Relaxed point defects in LiMoO2 (Fd-3m)

Each is one defect in a periodic cell, named by the atoms that it adds and removes. Nearby atoms may have rearranged, and its site needn't be the most stable one. Unless it was free, the lattice is the bulk crystal's, which may come from another functional.

One Mo vacancy (Li32Mo31O64), relaxed in r2SCAN+U:
127
Lattice="-8.6089 -8.6089 0 -8.6089 8.6089 0 8.6089 0 -8.823" pbc="T T T"
Mo -2.186 -6.421 -8.813
Li 4.325 -4.2 -8.775
Li -2.15 -2.233 -8.754
O 0.004 -2.187 -8.755
Mo 2.143 -2.112 -8.777
Mo -4.266 -0.037 -8.797
Mo 4.329 -0.033 -8.799
Li -0.009 0.065 -8.75
Mo -2.173 2.199 -8.816
O -0.018 6.423 -8.774
O 2.173 -4.264 -8.713
O 6.461 0.048 -8.732
O -2.124 0.055 -8.736
O -4.319 2.114 -8.695
O 4.281 2.119 -8.73
O 2.153 4.344 -8.748
Li -2.194 6.355 -8.71
Li 2.121 2.056 -8.628
O -2.111 -6.479 -6.67
O 0.052 -4.259 -6.703
Li -4.35 -2.255 -6.667
O -6.445 -2.163 -6.731
Li -6.47 0.02 -6.669
O -4.331 0.101 -6.659
O 4.286 0.068 -6.655
Li -8.601 2.041 -6.703
O -2.188 2.142 -6.656
O -4.274 4.191 -6.704
O -0.048 4.323 -6.7
Mo -4.258 -6.404 -6.594
O -2.099 -2.165 -6.585
O 2.209 -2.22 -6.625
Mo -8.581 -2.138 -6.617
Mo 0.058 -2.119 -6.61
Mo -2.187 -0.027 -6.599
O -6.442 2.124 -6.593
Mo -4.304 2.257 -6.626
Mo -6.424 4.245 -6.559
Mo 2.094 4.301 -6.613
Mo -2.189 8.576 -6.595
O -4.367 -4.267 -6.549
O -8.642 -0.001 -6.54
O -0.047 0.025 -6.54
Li 2.269 -0.018 -6.467
Li -0.107 2.198 -6.478
O 2.201 2.159 -6.53
O -2.128 6.43 -6.532
Li -1.968 -4.369 -6.443
Li -2.176 4.338 -6.404
Li -4.323 6.296 -6.329
O -4.457 2.032 -4.664
Li -4.461 -0.046 -4.562
O -6.43 -4.27 -4.457
O -8.602 -2.197 -4.475
O -0.069 -2.168 -4.474
O -10.714 0.041 -4.461
O -2.125 0.031 -4.455
Mo -6.42 2.303 -4.452
O -4.326 -6.455 -4.438
Mo -6.488 -6.407 -4.39
Mo -4.28 -4.311 -4.412
O -2.131 -4.27 -4.388
O -4.358 -2.157 -4.359
Mo -10.797 -2.109 -4.382
Mo -2.207 -2.108 -4.438
Mo -8.576 -0.069 -4.4
Mo 0.031 -0.037 -4.401
Li 4.248 -0.04 -4.447
O 2.166 0.063 -4.351
O -6.459 0.165 -4.358
Li -10.776 2.053 -4.357
Li -2.218 2.203 -4.369
O -6.566 4.237 -4.412
Li -6.225 6.285 -4.366
O -4.271 6.594 -4.37
Li -6.507 -2.293 -4.265
O -8.473 2.067 -4.34
O -0.016 2.115 -4.347
Li -8.594 4.451 -4.275
Li -8.594 -4.185 -4.246
O -2.061 4.379 -4.18
O -4.34 -4.242 -2.271
O -2.152 -2.191 -2.311
O -8.617 0.036 -2.255
O -0.018 0.03 -2.255
Li -2.237 0.126 -2.335
Li -12.894 2.013 -2.323
O -6.404 2.194 -2.339
Li -6.287 4.335 -2.296
Mo -2.262 4.302 -2.255
Mo -4.218 6.421 -2.281
O -6.431 -6.497 -2.24
Mo -8.576 -6.429 -2.205
O -8.709 -4.29 -2.151
Mo -2.205 -4.331 -2.234
O -10.701 -2.171 -2.237
Li -0.107 -2.165 -2.18
Mo -4.279 -2.087 -2.207
Mo -6.482 0.035 -2.217
Mo -8.545 2.183 -2.196
O -2.129 2.178 -2.15
O -8.673 4.319 -2.166
O -6.37 6.412 -2.196
Mo -6.477 8.553 -2.208
Li -6.307 -4.347 -2.066
Li -8.667 -2.129 -2.087
O -6.432 -2.109 -2.106
O -12.945 -0.035 -2.112
Li -10.687 0.004 -2.143
O -4.338 0.054 -2.118
O -10.706 2.128 -2.138
Li -4.412 2.247 -2.058
O -4.201 4.276 -2.07
O -8.647 -6.48 -0.065
O -10.709 -4.282 -0.139
O -12.932 -2.162 -0.085
O -4.32 -2.169 -0.075
Li -0.138 -0.053 -0.112
O -15.016 0.017 -0.067
O -6.43 0.028 -0.072
O -8.642 2.134 -0.065
O -10.743 4.33 -0.11
Mo -8.58 -4.335 -0.021
Li -15.051 2.084 -0.024
Mo -8.592 4.274 -0.019
Li -4.366 4.344 -0.003
Mo -6.474 6.487 -0.047
